Relaxed structures: ZnS0.5Te0.5/ZnSe on GaAs(001)

Each layer is strained to the substrate's lattice, and an alloy is one quasirandom cell.

A superlattice of the two layers (S14Se24Te10Zn48), relaxed in r2SCAN:
96
Lattice="7.9917 0 0 0 7.9917 0 0 0 34.3061" pbc="T T T"
Zn 7.851 3.966 0.725
Zn 7.972 0.034 0.838
Zn 4.139 4.006 0.782
Zn 3.985 0.016 0.892
S 1.96 0.049 2.166
S 6.009 0.031 2.154
Te 1.974 3.99 2.221
S 6.019 3.973 2.18
Zn 6.104 6.013 3.41
Zn 6.009 1.981 3.521
Zn 1.852 6.196 3.587
Zn 1.98 1.847 3.692
S 4.05 1.923 4.898
S 7.934 1.955 4.911
S 7.922 6.071 4.91
Te 4.036 6.049 4.984
Zn 7.968 4.019 6.122
Zn 7.851 0.023 6.302
Zn 4.004 3.79 6.285
Zn 4.178 0.19 6.486
Te 1.941 3.924 7.842
Te 1.963 0.047 7.868
S 6.067 0.086 7.851
Te 6.037 3.968 7.865
Zn 6.006 6.199 9.232
Zn 6.141 1.852 9.411
Zn 2.024 5.969 9.409
Zn 1.796 1.987 9.592
S 7.908 1.923 10.97
Te 4.027 1.954 10.959
Te 7.947 6.031 10.954
Te 4.068 6.052 10.98
Zn 7.805 3.815 12.333
Zn 7.973 0.14 12.526
Zn 4.208 3.99 12.538
Zn 3.977 0.022 12.705
Te 1.948 3.957 13.835
S 1.927 0.069 13.913
S 6.043 0.053 13.912
S 6.074 3.941 13.922
Zn 6.167 6.007 15.133
Zn 1.807 6.138 15.237
Zn 6.015 1.979 15.303
Zn 1.988 1.892 15.409
S 4.025 1.968 16.64
Te 4.015 6.013 16.601
S 7.969 1.974 16.662
S 7.958 6.022 16.658
Zn 7.99 3.985 17.932
Zn 7.963 0.011 17.98
Zn 3.996 3.85 18.04
Zn 4.028 0.137 18.095
Se 1.972 0.019 19.432
Se 1.97 3.965 19.418
Se 6.021 3.972 19.424
Se 6.026 0.027 19.484
Zn 2.003 5.986 20.829
Zn 6 5.978 20.847
Zn 1.969 1.992 20.881
Zn 6.027 2.019 20.901
Se 0.008 1.999 22.334
Se 3.994 1.996 22.279
Se 0.01 5.985 22.273
Se 3.997 5.984 22.266
Zn 0.01 4.01 23.728
Zn 4 3.993 23.704
Zn 0.008 7.969 23.719
Zn 4.002 7.982 23.7
Se 2.01 3.992 25.138
Se 5.995 3.991 25.138
Se 2.008 7.98 25.137
Se 5.996 7.979 25.136
Zn 2.003 1.991 26.558
Zn 5.997 1.988 26.563
Zn 2.004 5.983 26.562
Zn 5.996 5.984 26.566
Se 0.007 1.992 27.988
Se 3.995 1.992 27.989
Se 0.008 5.98 27.987
Se 3.995 5.98 27.985
Zn 0.001 3.987 29.424
Zn 3.993 3.99 29.419
Zn 0.019 7.981 29.408
Zn 3.976 7.976 29.402
Se 5.988 4.002 30.845
Se 5.989 7.984 30.792
Se 2.001 3.996 30.859
Se 2.001 7.979 30.856
Zn 5.973 1.969 32.222
Zn 2.016 1.993 32.276
Zn 1.995 5.986 32.305
Zn 5.982 6.027 32.252
Se 7.964 1.971 33.642
Se 4.019 1.982 33.699
Se 4.014 6.03 33.713
Se 7.96 6.022 33.695
